Relaxed point defects in TaGaIrLi (F-43m)

Each is one defect in a periodic cell, named by the atoms that it adds and removes. Nearby atoms may have rearranged, and its site needn't be the most stable one. Unless it was free, the lattice is the bulk crystal's, which may come from another functional.

Ta in place of one Ga atom (Ga12Ir13Li13Ta14, charge -4, atomic moments summing to 1.5 μB), loosely relaxed in r2SCAN+rVV10:
52
Lattice="9.1507 -3.0502 0 0 -9.1507 -3.0502 -3.0502 0 -9.1507" pbc="T T T"
Ir -1.597 -7.747 -10.812
Li 4.617 -10.675 -10.682
Li 1.549 -7.684 -10.75
Ir 4.564 -7.623 -10.697
Ga 3.077 -9.168 -9.163
Ta -0.017 -9.118 -9.158
Ga 3.042 -3.056 -9.178
Ta 6.181 -9.128 -9.149
Ta -0.027 -6.087 -9.148
Ta 2.999 -6.092 -9.144
Ga 6.052 -6.108 -9.14
Ta -0.04 -3.163 -9.128
Ir 4.588 -10.682 -7.635
Li -1.57 -7.69 -7.57
Ir 1.62 -7.734 -7.568
Li 4.558 -7.64 -7.626
Ir 4.521 -4.552 -7.616
Li 1.608 -4.517 -7.552
Li -1.544 -1.551 -7.63
Ir 1.537 -1.536 -7.633
Ir -1.694 -4.431 -7.453
Ta -0.023 -6.068 -6.176
Ga 0.019 -9.157 -6.099
Ta 3.071 -9.193 -6.066
Ga 6.07 -9.149 -6.088
Ga 3.029 -6.12 -6.074
Ga 6.099 -3.053 -6.128
Ga -0.014 -3.022 -6.102
Ta 3.054 -3.025 -6.084
Ta 6.013 -6.044 -6.043
Ir 7.616 -10.671 -4.599
Li 1.506 -7.633 -4.579
Li 7.596 -7.623 -4.62
Ir 1.508 -4.542 -4.59
Ir 7.616 -4.55 -4.567
Li 1.522 -1.491 -4.582
Li 4.556 -10.756 -4.549
Ir 4.547 -7.637 -4.534
Li 4.549 -4.55 -4.525
Ga 3.033 -9.226 -3.075
Ta 6.101 -9.171 -3.059
Ga -0.012 -6.112 -3.086
Ga 6.104 -6.116 -3.07
Ga 3.049 -3.055 -3.063
Ta -0.031 -3.041 -3.079
Ta 6.119 -3.026 -3.075
Ta 3.012 -6.082 -3.019
Li 1.427 -4.511 -1.631
Ir 4.668 -4.522 -1.645
Li 7.577 -4.604 -1.547
Ir 1.498 -1.584 -1.545
Ta 9.11 -3.097 -0.046

Ta in place of one Ga atom (Ga12Ir13Li13Ta14, charge +1, atomic moments summing to 0.8 μB), loosely relaxed in r2SCAN+rVV10:
52
Lattice="9.1507 -3.0502 0 0 -9.1507 -3.0502 -3.0502 0 -9.1507" pbc="T T T"
Li 4.549 -10.697 -10.707
Li 1.564 -7.678 -10.739
Ir -1.536 -7.579 -10.675
Ir 4.558 -7.625 -10.689
Ta -0.009 -9.169 -9.154
Ta 6.031 -9.154 -9.158
Ta -0.013 -6.123 -9.156
Ga 3.035 -3.064 -9.168
Ga 3.038 -9.159 -9.143
Ta 3.091 -6.106 -9.15
Ga 6.09 -6.11 -9.148
Ta -0.021 -3.029 -9.148
Ir 4.561 -10.681 -7.617
Li -1.587 -7.676 -7.578
Ir 1.51 -7.584 -7.628
Li 4.563 -7.637 -7.591
Ir -1.519 -4.619 -7.648
Ir 4.567 -4.568 -7.62
Li 1.562 -4.538 -7.575
Li -1.564 -1.524 -7.629
Ir 1.518 -1.522 -7.631
Ga 0 -9.163 -6.11
Ta 3.047 -9.163 -6.09
Ga 6.089 -9.155 -6.097
Ga 3.046 -6.107 -6.096
Ta 6.082 -6.095 -6.092
Ga 6.088 -3.051 -6.122
Ga -0.027 -3.046 -6.108
Ta 3.044 -3.039 -6.102
Ta -0.008 -6.105 -6.041
Li 4.579 -10.691 -4.589
Ir 7.603 -10.696 -4.578
Li 1.517 -7.673 -4.581
Ir 4.567 -7.632 -4.582
Li 7.593 -7.617 -4.574
Li 4.574 -4.56 -4.598
Ir 7.601 -4.565 -4.578
Ir 1.51 -4.548 -4.58
Li 1.53 -1.537 -4.565
Ga 3.029 -9.164 -3.06
Ta 6.094 -9.161 -3.064
Ga -0.024 -6.112 -3.07
Ta 3.033 -6.099 -3.114
Ga 6.091 -6.102 -3.068
Ga 3.049 -3.056 -3.053
Ta 6.086 -3.057 -3.054
Ta -0.025 -3.044 -3.065
Li 7.623 -4.579 -1.553
Li 1.461 -4.54 -1.589
Ir 4.534 -4.625 -1.504
Ir 1.507 -1.529 -1.531
Ta 9.129 -3.063 -0.016

Ta in place of one Ga atom (Ga12Ir13Li13Ta14, charge -1, atomic moments summing to 0.8 μB), loosely relaxed in r2SCAN+rVV10:
52
Lattice="9.1507 -3.0502 0 0 -9.1507 -3.0502 -3.0502 0 -9.1507" pbc="T T T"
Ir -1.596 -7.656 -10.751
Li 4.577 -10.688 -10.695
Li 1.568 -7.683 -10.75
Ir 4.556 -7.623 -10.69
Ta 6.089 -9.152 -9.165
Ta -0.009 -9.117 -9.163
Ta -0.018 -6.121 -9.157
Ga 3.04 -3.056 -9.166
Ga 3.053 -9.164 -9.149
Ta 3.043 -6.11 -9.147
Ga 6.074 -6.11 -9.144
Ta -0.021 -3.081 -9.143
Ir 4.572 -10.677 -7.626
Li -1.584 -7.678 -7.569
Ir 1.565 -7.649 -7.576
Li 4.565 -7.641 -7.611
Ir -1.574 -4.557 -7.574
Ir 4.547 -4.569 -7.619
Li 1.57 -4.536 -7.565
Li -1.542 -1.526 -7.63
Ir 1.524 -1.521 -7.633
Ga 0.002 -9.169 -6.1
Ta 3.059 -9.173 -6.078
Ga 6.079 -9.152 -6.092
Ta -0.005 -6.1 -6.09
Ga 3.047 -6.108 -6.077
Ta 6.068 -6.081 -6.085
Ga 6.084 -3.061 -6.123
Ga -0.019 -3.028 -6.101
Ta 3.043 -3.035 -6.098
Li 4.569 -10.72 -4.574
Ir 7.605 -10.686 -4.588
Li 1.513 -7.658 -4.571
Ir 4.567 -7.629 -4.563
Li 7.599 -7.62 -4.603
Li 4.563 -4.564 -4.567
Ir 7.605 -4.555 -4.579
Ir 1.508 -4.549 -4.58
Li 1.52 -1.5 -4.578
Ga 3.032 -9.185 -3.068
Ta 6.095 -9.163 -3.062
Ga -0.029 -6.104 -3.082
Ta 3.028 -6.1 -3.062
Ga 6.101 -6.102 -3.071
Ta -0.023 -3.041 -3.07
Ga 3.044 -3.047 -3.067
Ta 6.095 -3.048 -3.061
Ir 4.584 -4.564 -1.561
Li 1.457 -4.528 -1.6
Li 7.597 -4.597 -1.543
Ir 1.507 -1.552 -1.533
Ta 9.116 -3.08 -0.025

Ta in place of one Ga atom (Ga12Ir13Li13Ta14, charge -3, atomic moments summing to 0.7 μB), loosely relaxed in r2SCAN+rVV10:
52
Lattice="9.1507 -3.0502 0 0 -9.1507 -3.0502 -3.0502 0 -9.1507" pbc="T T T"
Ir -1.625 -7.712 -10.862
Li 4.609 -10.679 -10.695
Li 1.565 -7.686 -10.744
Ir 4.568 -7.626 -10.698
Ga 3.087 -9.177 -9.158
Ta 6.172 -9.166 -9.151
Ga 6.059 -6.105 -9.151
Ga 3.03 -3.059 -9.164
Ta -0.024 -9.076 -9.149
Ta -0.059 -6.157 -9.115
Ta 3.029 -6.131 -9.137
Ta -0.041 -3.072 -9.124
Ir 4.598 -10.695 -7.62
Ir 1.673 -7.709 -7.553
Li 4.59 -7.648 -7.622
Ir 4.527 -4.556 -7.622
Li 1.565 -4.536 -7.565
Li -1.547 -1.51 -7.625
Ir 1.533 -1.512 -7.635
Li -1.618 -7.72 -7.531
Ir -1.618 -4.423 -7.522
Ta -0.029 -6.104 -6.168
Ga 0.019 -9.158 -6.109
Ta 3.09 -9.186 -6.065
Ga 6.092 -9.133 -6.103
Ga 3.047 -6.106 -6.069
Ta 6.044 -6.046 -6.066
Ga 6.095 -3.051 -6.138
Ga -0.009 -3.001 -6.089
Ta 3.048 -3.028 -6.093
Li 4.57 -10.729 -4.558
Ir 7.587 -10.687 -4.611
Li 1.502 -7.651 -4.601
Li 7.602 -7.614 -4.628
Ir 1.509 -4.545 -4.59
Ir 7.599 -4.54 -4.556
Li 1.526 -1.481 -4.582
Ir 4.579 -7.629 -4.547
Li 4.549 -4.56 -4.544
Ga 3.039 -9.196 -3.077
Ta 6.105 -9.164 -3.063
Ga -0.032 -6.099 -3.109
Ga 6.095 -6.101 -3.056
Ga 3.042 -3.056 -3.066
Ta -0.027 -3.04 -3.077
Ta 3.011 -6.12 -3.047
Ta 6.08 -3.062 -3.041
Li 1.459 -4.532 -1.599
Ir 4.56 -4.573 -1.538
Li 7.581 -4.61 -1.538
Ir 1.508 -1.566 -1.548
Ta 9.099 -3.092 -0.057

Ir in place of one Li atom (Ga13Ir14Li12Ta13, charge -4), loosely relaxed in r2SCAN+rVV10:
52
Lattice="9.1507 -3.0502 0 0 -9.1507 -3.0502 -3.0502 0 -9.1507" pbc="T T T"
Ir -1.59 -7.672 -10.739
Ir 4.585 -7.631 -10.695
Li 4.536 -10.749 -10.647
Li 1.605 -7.604 -10.645
Ga -0.154 -6.286 -9.275
Ta 6.069 -9.159 -9.161
Ga 6.128 -6.101 -9.186
Ta -0.005 -9.136 -9.132
Ga 3.081 -9.146 -9.13
Ta 3.105 -6.03 -9.082
Ga 2.998 -3.099 -9.094
Ta 0.019 -3.002 -9.123
Ir 1.194 -4.849 -7.951
Ir 4.59 -10.674 -7.624
Ir 1.564 -7.738 -7.565
Li -1.542 -7.611 -7.57
Li 4.601 -7.632 -7.592
Ir -1.652 -4.556 -7.618
Ir 4.707 -4.585 -7.623
Li -1.543 -1.489 -7.618
Ir 1.515 -1.403 -7.594
Ta 2.909 -3.144 -6.169
Ta 3.064 -9.153 -6.083
Ga 6.114 -9.155 -6.097
Ga -0.026 -9.125 -6.095
Ga 3.016 -6.05 -6.147
Ta 6.124 -6.093 -6.085
Ga 0.012 -3.083 -6.14
Ga 6.088 -3.048 -6.087
Ta 0.055 -6.056 -6.05
Li 4.604 -10.675 -4.587
Li 1.546 -7.643 -4.566
Ir 4.586 -7.611 -4.578
Li 7.619 -7.627 -4.551
Li 4.547 -4.558 -4.591
Ir 7.636 -4.564 -4.571
Li 1.537 -1.506 -4.566
Ir 7.562 -10.696 -4.549
Ir 1.502 -4.56 -4.454
Ga 3.059 -9.138 -3.062
Ta 6.09 -3.053 -3.058
Ga 3.047 -3.022 -3.051
Ta 6.095 -9.14 -3.04
Ga -0.032 -6.124 -3.041
Ta 3.047 -6.105 -3.046
Ga 6.107 -6.095 -3.047
Ta -0.012 -3.03 -3.03
Ir 4.577 -4.557 -1.646
Ir 1.498 -1.478 -1.558
Li 1.518 -4.563 -1.529
Li 7.631 -4.546 -1.537
Ta 9.135 -3.048 -0.02

Ir in place of one Ta atom (Ga13Ir14Li13Ta12, charge -2), loosely relaxed in r2SCAN+rVV10:
52
Lattice="9.1507 -3.0502 0 0 -9.1507 -3.0502 -3.0502 0 -9.1507" pbc="T T T"
Ir -2.839 -8.925 -11.97
Li 4.579 -10.756 -10.778
Ir 4.566 -7.651 -10.69
Li 1.531 -7.632 -10.684
Ir -1.397 -7.506 -10.538
Ga 3.056 -9.17 -9.161
Ta 0.007 -9.148 -9.159
Ta 3.075 -6.08 -9.196
Ga 6.092 -6.134 -9.156
Ta -0.031 -3.041 -9.15
Ga 3.029 -3.049 -9.154
Ta 6.09 -9.166 -9.144
Ga 0.047 -6.054 -9.104
Li -1.614 -1.522 -7.702
Ir 4.576 -10.686 -7.625
Li -1.532 -7.636 -7.63
Ir 1.542 -7.622 -7.627
Li 4.552 -7.634 -7.641
Ir -1.544 -4.58 -7.616
Li 1.54 -4.581 -7.635
Ir 4.522 -4.62 -7.628
Ir 1.515 -1.523 -7.63
Ga 0.004 -9.158 -6.141
Ta 3.033 -9.158 -6.106
Ga 6.082 -9.159 -6.103
Ta 0.009 -6.111 -6.091
Ga 3.036 -6.115 -6.092
Ta 6.084 -6.103 -6.115
Ga -0.009 -3.059 -6.115
Ga 6.054 -3.108 -6.134
Ta 3.046 -3.05 -6.12
Li 4.575 -10.7 -4.596
Ir 7.584 -10.682 -4.627
Li 1.434 -7.741 -4.564
Ir 4.553 -7.632 -4.572
Li 7.624 -7.625 -4.594
Ir 1.516 -4.569 -4.569
Li 4.558 -4.587 -4.581
Ir 7.614 -4.583 -4.593
Li 1.511 -1.555 -4.595
Ga 3.018 -9.197 -3.098
Ta 6.102 -9.166 -3.06
Ga -0.034 -6.141 -3.1
Ga 6.108 -6.102 -3.05
Ga 3.038 -3.062 -3.063
Ta 3.046 -6.097 -3.042
Ta 6.116 -3.086 -3.043
Ta -0.044 -3.032 -3.041
Ir 1.513 -1.563 -1.564
Li 1.495 -4.589 -1.541
Ir 4.567 -4.561 -1.536
Li 7.917 -4.286 -1.258

Ir in place of one Ta atom (Ga13Ir14Li13Ta12, charge -4, atomic moments summing to 1.8 μB), loosely relaxed in r2SCAN+rVV10:
52
Lattice="9.1507 -3.0502 0 0 -9.1507 -3.0502 -3.0502 0 -9.1507" pbc="T T T"
Ir -2.879 -8.874 -12.037
Li 4.581 -10.746 -10.744
Ir 4.57 -7.654 -10.692
Li 1.521 -7.648 -10.684
Ir -1.364 -7.493 -10.503
Ta 0.006 -9.158 -9.15
Ga 3.054 -9.168 -9.162
Ta 3.068 -6.093 -9.181
Ga 6.091 -6.11 -9.158
Ta -0.015 -3.043 -9.151
Ga 3.09 -3.043 -9.151
Ta 6.099 -9.161 -9.145
Ga 0.068 -6.044 -9.086
Li -1.669 -1.475 -7.76
Ir 4.569 -10.693 -7.642
Li -1.526 -7.649 -7.629
Ir 1.542 -7.64 -7.615
Li 4.548 -7.628 -7.641
Ir 4.478 -4.678 -7.569
Ir -1.54 -4.569 -7.618
Li 1.545 -4.574 -7.632
Ir 1.523 -1.526 -7.635
Ga 6.079 -3.082 -6.185
Ga 0.006 -9.16 -6.07
Ta 3.04 -9.175 -6.107
Ga 6.052 -9.13 -6.132
Ta -0.005 -6.109 -6.1
Ga 3.017 -6.132 -6.07
Ta 6.082 -6.103 -6.107
Ga -0.01 -3.055 -6.116
Ta 3.043 -3.062 -6.116
Ir 7.516 -10.612 -4.699
Li 4.575 -10.701 -4.584
Li 1.483 -7.704 -4.58
Ir 4.547 -7.633 -4.563
Li 7.627 -7.641 -4.586
Ir 1.503 -4.575 -4.566
Li 4.573 -4.591 -4.593
Ir 7.612 -4.585 -4.592
Li 1.511 -1.558 -4.58
Ga 2.964 -9.174 -3.075
Ta 6.095 -9.163 -3.066
Ga -0.017 -6.195 -3.082
Ga 3.063 -3.088 -3.079
Ta 6.113 -3.08 -3.054
Ta 3.05 -6.094 -3.029
Ga 6.108 -6.106 -3.043
Ta -0.041 -3.04 -3.043
Ir 1.579 -1.63 -1.609
Li 1.495 -4.58 -1.533
Ir 4.589 -4.562 -1.526
Li 7.902 -4.311 -1.253

Ir in place of one Ta atom (Ga13Ir14Li13Ta12, charge -3, atomic moments summing to 0.9 μB), loosely relaxed in r2SCAN+rVV10:
52
Lattice="9.1507 -3.0502 0 0 -9.1507 -3.0502 -3.0502 0 -9.1507" pbc="T T T"
Ir -2.833 -8.902 -12.011
Li 4.575 -10.767 -10.777
Ir 4.566 -7.654 -10.695
Li 1.522 -7.637 -10.679
Ir -1.374 -7.507 -10.532
Ga 3.056 -9.172 -9.165
Ta 3.072 -6.086 -9.188
Ga 6.085 -6.126 -9.156
Ga 3.057 -3.048 -9.151
Ta 0.004 -9.155 -9.149
Ta 6.104 -9.171 -9.149
Ga 0.056 -6.051 -9.094
Ta -0.028 -3.042 -9.149
Li -1.641 -1.496 -7.74
Ir 4.572 -10.693 -7.633
Li -1.529 -7.642 -7.626
Ir 1.544 -7.634 -7.616
Li 4.554 -7.634 -7.642
Ir 4.493 -4.661 -7.585
Ir -1.547 -4.575 -7.616
Li 1.544 -4.576 -7.636
Ir 1.513 -1.526 -7.635
Ga 6.077 -3.093 -6.17
Ga 0.001 -9.157 -6.111
Ta 3.035 -9.166 -6.107
Ga 6.065 -9.145 -6.118
Ta 0.006 -6.108 -6.096
Ga 3.026 -6.123 -6.078
Ta 6.084 -6.101 -6.11
Ga -0.012 -3.058 -6.115
Ta 3.044 -3.057 -6.118
Ir 7.55 -10.641 -4.671
Li 4.582 -10.702 -4.59
Li 1.475 -7.716 -4.571
Ir 4.549 -7.632 -4.569
Li 7.623 -7.635 -4.591
Ir 1.509 -4.567 -4.564
Li 4.567 -4.583 -4.587
Ir 7.612 -4.587 -4.589
Li 1.509 -1.558 -4.589
Ga 3.007 -9.194 -3.095
Ta 6.098 -9.165 -3.066
Ga -0.018 -6.174 -3.092
Ga 3.044 -3.068 -3.062
Ta 3.046 -6.089 -3.037
Ga 6.103 -6.103 -3.045
Ta 6.114 -3.081 -3.047
Ta -0.047 -3.036 -3.039
Ir 1.522 -1.575 -1.569
Li 1.493 -4.587 -1.54
Ir 4.578 -4.557 -1.527
Li 7.904 -4.283 -1.24

Ir in place of one Ta atom (Ga13Ir14Li13Ta12, charge -5, atomic moments summing to 0.9 μB), loosely relaxed in r2SCAN+rVV10:
52
Lattice="9.1507 -3.0502 0 0 -9.1507 -3.0502 -3.0502 0 -9.1507" pbc="T T T"
Li 4.59 -10.76 -10.743
Li 1.512 -7.665 -10.676
Ir 4.574 -7.655 -10.694
Ir -1.339 -7.519 -10.478
Ga 3.056 -9.169 -9.164
Ta 6.109 -9.167 -9.15
Ta 3.064 -6.101 -9.174
Ga 6.089 -6.107 -9.154
Ta 0.008 -9.177 -9.136
Ga 0.071 -6.047 -9.076
Ta -0.014 -3.04 -9.142
Ga 3.117 -3.044 -9.147
Li -1.704 -1.402 -7.8
Ir 4.565 -10.699 -7.651
Li -1.523 -7.66 -7.623
Ir 1.544 -7.649 -7.605
Li 4.549 -7.627 -7.644
Ir -1.538 -4.564 -7.616
Li 1.544 -4.575 -7.631
Ir 1.522 -1.529 -7.636
Ir 4.474 -4.7 -7.548
Ga 6.094 -3.073 -6.208
Ta 3.043 -9.185 -6.107
Ga 6.032 -9.112 -6.148
Ta -0.015 -6.108 -6.097
Ga 3.016 -6.13 -6.066
Ta 6.091 -6.097 -6.103
Ga -0.01 -3.054 -6.113
Ta 3.042 -3.066 -6.115
Ga 0.006 -9.148 -6.02
Ir 7.465 -10.579 -4.736
Li 4.576 -10.699 -4.573
Li 1.533 -7.673 -4.603
Ir 4.54 -7.632 -4.561
Li 7.631 -7.648 -4.578
Ir 1.503 -4.573 -4.562
Li 4.576 -4.593 -4.592
Ir 7.613 -4.589 -4.58
Li 1.512 -1.558 -4.568
Ga 2.943 -9.163 -3.074
Ta 6.091 -9.16 -3.067
Ga 0.02 -6.23 -3.067
Ga 3.07 -3.096 -3.079
Ta 6.103 -3.077 -3.055
Ir 0.146 -8.82 -3.013
Ta 3.048 -6.094 -3.011
Ga 6.102 -6.112 -3.037
Ta -0.037 -3.045 -3.039
Ir 1.592 -1.652 -1.606
Li 1.494 -4.578 -1.529
Ir 4.593 -4.561 -1.515
Li 7.876 -4.335 -1.261

Ir in place of one Ga atom (Ga12Ir14Li13Ta13, charge +2), loosely relaxed in r2SCAN+rVV10:
52
Lattice="9.1507 -3.0502 0 0 -9.1507 -3.0502 -3.0502 0 -9.1507" pbc="T T T"
Li 4.547 -10.707 -10.693
Li 1.56 -7.664 -10.746
Ir -1.561 -7.636 -10.713
Ir 4.562 -7.616 -10.658
Ga 3.043 -9.168 -9.154
Ta 6.05 -9.177 -9.191
Ir 0.064 -6.153 -9.192
Ta 0.012 -3.011 -9.172
Ga 3.06 -3.048 -9.156
Ta -0.004 -9.124 -9.137
Ta 3.009 -6.093 -9.134
Ga 6.093 -6.103 -9.146
Ir 4.578 -10.666 -7.653
Ir -1.454 -4.661 -7.705
Ir 1.571 -7.676 -7.553
Li -1.555 -7.633 -7.6
Li 4.545 -7.64 -7.648
Ir 4.562 -4.595 -7.631
Li 1.533 -4.547 -7.588
Li -1.514 -1.499 -7.633
Ir 1.51 -1.518 -7.627
Ga -0.005 -9.179 -6.082
Ta 3.065 -9.16 -6.083
Ga 6.097 -9.142 -6.108
Ta 0.031 -6.135 -6.058
Ga 3.07 -6.104 -6.08
Ta 6.121 -6.122 -6.133
Ga -0.002 -3.052 -6.111
Ta 3.05 -3.054 -6.098
Ga 6.092 -3.079 -6.115
Li 4.598 -10.684 -4.589
Ir 7.625 -10.657 -4.576
Ir 4.594 -7.601 -4.571
Li 7.628 -7.636 -4.59
Ir 1.524 -4.585 -4.568
Li 4.591 -4.588 -4.583
Ir 7.634 -4.57 -4.602
Li 1.528 -1.516 -4.577
Li 1.556 -7.637 -4.543
Ga 3.06 -9.16 -3.073
Ta 6.102 -9.146 -3.053
Ga -0.019 -6.091 -3.059
Ga 6.126 -6.095 -3.075
Ta -0.011 -3.042 -3.051
Ga 3.05 -3.03 -3.081
Ta 6.105 -3.042 -3.062
Ta 3.045 -6.068 -3.045
Ir 4.596 -4.519 -1.567
Li 7.599 -4.589 -1.51
Li 1.501 -4.546 -1.539
Ir 1.536 -1.533 -1.515
Ta 9.139 -3.056 -0.005

Ir in place of one Ga atom (Ga12Ir14Li13Ta13, charge +4), loosely relaxed in r2SCAN+rVV10:
52
Lattice="9.1507 -3.0502 0 0 -9.1507 -3.0502 -3.0502 0 -9.1507" pbc="T T T"
Ta -3.03 -9.125 -12.178
Li 4.543 -10.685 -10.683
Li 1.53 -7.654 -10.731
Ir 4.559 -7.619 -10.657
Ir -1.427 -7.52 -10.586
Ga 3.043 -9.177 -9.157
Ta 6.032 -9.139 -9.158
Ta 3.015 -6.111 -9.176
Ga 6.091 -6.1 -9.16
Ga 3.063 -3.055 -9.185
Ta -0.038 -3.035 -9.174
Ta 0.036 -9.217 -9.128
Ir 0.078 -6.073 -9.104
Ir -1.53 -4.596 -7.652
Ir 4.582 -10.675 -7.642
Li -1.55 -7.662 -7.627
Ir 1.551 -7.689 -7.594
Li 4.526 -7.627 -7.63
Ir 4.561 -4.583 -7.649
Li 1.548 -4.528 -7.584
Li -1.521 -1.537 -7.625
Ir 1.52 -1.541 -7.637
Ga -0.008 -9.178 -6.089
Ta 3.059 -9.165 -6.091
Ga 6.095 -9.162 -6.105
Ta -0.006 -6.128 -6.096
Ga 3.069 -6.116 -6.107
Ta 6.108 -6.106 -6.12
Ga 0.002 -3.064 -6.101
Ta 3.059 -3.064 -6.11
Ga 6.102 -3.057 -6.132
Li 4.575 -10.697 -4.581
Ir 7.639 -10.666 -4.565
Li 1.534 -7.634 -4.607
Ir 4.592 -7.606 -4.577
Li 7.623 -7.637 -4.598
Ir 1.522 -4.603 -4.586
Li 4.605 -4.555 -4.606
Ir 7.63 -4.575 -4.598
Li 1.555 -1.561 -4.56
Ga 3.053 -9.153 -3.062
Ta 6.1 -9.154 -3.055
Ga -0.012 -6.097 -3.057
Ta 3.067 -6.076 -3.125
Ga 6.127 -6.094 -3.072
Ta -0.007 -3.048 -3.052
Ga 3.04 -3.041 -3.076
Ta 6.101 -3.047 -3.056
Li 1.518 -4.581 -1.556
Ir 4.556 -4.561 -1.57
Li 7.626 -4.568 -1.51
Ir 1.529 -1.513 -1.5

Ir in place of one Ga atom (Ga12Ir14Li13Ta13, charge -4), loosely relaxed in r2SCAN+rVV10:
52
Lattice="9.1507 -3.0502 0 0 -9.1507 -3.0502 -3.0502 0 -9.1507" pbc="T T T"
Ir -1.64 -7.75 -10.813
Li 4.605 -10.671 -10.675
Li 1.505 -7.633 -10.702
Ir 4.561 -7.624 -10.686
Ga 3.06 -9.156 -9.159
Ta -0.004 -9.071 -9.169
Ta 6.189 -9.146 -9.166
Ta 2.956 -6.117 -9.155
Ga 3.041 -3.055 -9.168
Ir -0.022 -6.099 -9.143
Ga 6.059 -6.116 -9.14
Ta -0.012 -3.145 -9.146
Ir 4.596 -10.669 -7.656
Li 4.565 -7.644 -7.656
Li -1.516 -7.633 -7.626
Li 1.533 -4.585 -7.624
Ir 4.512 -4.574 -7.625
Li -1.518 -1.548 -7.634
Ir 1.526 -1.528 -7.629
Ir 1.637 -7.746 -7.511
Ir -1.651 -4.452 -7.497
Ta -0.004 -6.092 -6.178
Ga 0.013 -9.159 -6.095
Ta 3.085 -9.196 -6.06
Ga 6.083 -9.137 -6.105
Ga 3.036 -6.118 -6.07
Ta 6.037 -6.057 -6.057
Ga 6.097 -3.065 -6.128
Ga -0.006 -3.034 -6.105
Ta 3.042 -3.041 -6.094
Ir 7.617 -10.652 -4.599
Li 1.518 -7.626 -4.57
Li 7.62 -7.639 -4.622
Ir 1.514 -4.563 -4.575
Ir 7.635 -4.549 -4.578
Li 1.505 -1.486 -4.597
Li 4.571 -10.739 -4.548
Ir 4.561 -7.627 -4.523
Li 4.546 -4.566 -4.53
Ga 3.032 -9.201 -3.06
Ta 6.098 -9.156 -3.052
Ga -0.007 -6.107 -3.072
Ga 6.101 -6.1 -3.057
Ta -0.019 -3.05 -3.063
Ga 3.049 -3.05 -3.07
Ta 6.13 -3.011 -3.089
Ta 3.035 -6.095 -2.98
Li 1.513 -4.561 -1.555
Ir 4.671 -4.464 -1.646
Li 7.565 -4.618 -1.536
Ir 1.512 -1.585 -1.526
Ta 9.1 -3.101 -0.045

Ir in place of one Ga atom (Ga12Ir14Li13Ta13, charge +1, atomic moments summing to 0.9 μB), loosely relaxed in r2SCAN+rVV10:
52
Lattice="9.1507 -3.0502 0 0 -9.1507 -3.0502 -3.0502 0 -9.1507" pbc="T T T"
Ir -1.586 -7.67 -10.751
Li 4.571 -10.704 -10.692
Li 1.569 -7.665 -10.742
Ir 4.575 -7.613 -10.663
Ga 3.058 -9.166 -9.159
Ta 6.096 -9.18 -9.194
Ir 0.004 -6.188 -9.214
Ga 3.06 -3.045 -9.155
Ta 0.001 -9.094 -9.146
Ta 3.027 -6.098 -9.136
Ga 6.091 -6.1 -9.144
Ta 0.008 -3.034 -9.15
Ir 4.585 -10.669 -7.65
Li 4.565 -7.644 -7.651
Ir 1.59 -7.667 -7.555
Li -1.553 -7.628 -7.587
Ir -1.506 -4.602 -7.64
Li 1.525 -4.572 -7.612
Ir 4.553 -4.591 -7.631
Li -1.511 -1.498 -7.629
Ir 1.514 -1.512 -7.631
Ga 0.005 -9.172 -6.088
Ta 3.07 -9.162 -6.083
Ga 6.091 -9.142 -6.1
Ta 0.034 -6.112 -6.078
Ga 3.068 -6.104 -6.072
Ta 6.11 -6.107 -6.118
Ga 6.091 -3.081 -6.117
Ga 0.005 -3.043 -6.109
Ta 3.048 -3.046 -6.1
Li 4.595 -10.694 -4.577
Ir 7.623 -10.655 -4.584
Li 1.544 -7.647 -4.551
Ir 4.59 -7.606 -4.556
Li 7.633 -7.629 -4.595
Ir 1.525 -4.572 -4.57
Li 4.576 -4.585 -4.571
Ir 7.635 -4.557 -4.59
Li 1.525 -1.504 -4.582
Ga 3.055 -9.175 -3.08
Ta 6.111 -9.147 -3.052
Ga -0.018 -6.097 -3.071
Ga 6.124 -6.097 -3.073
Ta -0.006 -3.041 -3.056
Ga 3.054 -3.034 -3.076
Ta 6.105 -3.041 -3.059
Ta 3.038 -6.086 -3.029
Ir 4.606 -4.522 -1.559
Li 7.599 -4.596 -1.522
Li 1.498 -4.541 -1.537
Ir 1.537 -1.546 -1.521
Ta 9.13 -3.073 -0.023

Ir in place of one Ga atom (Ga12Ir14Li13Ta13, charge +3, atomic moments summing to 0.9 μB), loosely relaxed in r2SCAN+rVV10:
52
Lattice="9.1507 -3.0502 0 0 -9.1507 -3.0502 -3.0502 0 -9.1507" pbc="T T T"
Ta -3.026 -9.128 -12.181
Li 4.547 -10.687 -10.686
Li 1.532 -7.653 -10.734
Ir 4.558 -7.622 -10.658
Ir -1.443 -7.53 -10.601
Ga 3.043 -9.176 -9.159
Ta 6.034 -9.139 -9.156
Ta 3.014 -6.111 -9.165
Ga 6.083 -6.095 -9.157
Ga 3.064 -3.05 -9.179
Ta -0.024 -3.046 -9.175
Ta 0.028 -9.204 -9.136
Ir 0.073 -6.073 -9.11
Ir 4.578 -10.676 -7.646
Li -1.548 -7.659 -7.629
Ir 1.558 -7.697 -7.585
Li 4.527 -7.626 -7.626
Ir -1.54 -4.592 -7.645
Ir 4.565 -4.574 -7.643
Li 1.551 -4.527 -7.584
Li -1.519 -1.544 -7.63
Ir 1.517 -1.54 -7.636
Ga -0.002 -9.18 -6.084
Ta 3.061 -9.169 -6.087
Ga 6.093 -9.163 -6.1
Ta 0.001 -6.129 -6.1
Ga 3.066 -6.111 -6.105
Ta 6.103 -6.108 -6.118
Ga -0.005 -3.062 -6.102
Ta 3.054 -3.061 -6.112
Ga 6.105 -3.062 -6.129
Li 4.578 -10.701 -4.579
Ir 7.645 -10.665 -4.567
Li 1.539 -7.632 -4.604
Ir 4.586 -7.609 -4.576
Li 7.623 -7.64 -4.6
Ir 1.522 -4.595 -4.585
Li 4.604 -4.556 -4.606
Ir 7.634 -4.572 -4.594
Li 1.548 -1.556 -4.563
Ga 3.051 -9.156 -3.062
Ta 6.098 -9.153 -3.058
Ga -0.009 -6.098 -3.058
Ta 3.067 -6.071 -3.117
Ga 6.125 -6.099 -3.073
Ta -0.011 -3.052 -3.053
Ga 3.042 -3.039 -3.078
Ta 6.107 -3.043 -3.058
Li 1.511 -4.577 -1.556
Ir 4.574 -4.549 -1.581
Li 7.622 -4.571 -1.508
Ir 1.531 -1.526 -1.502
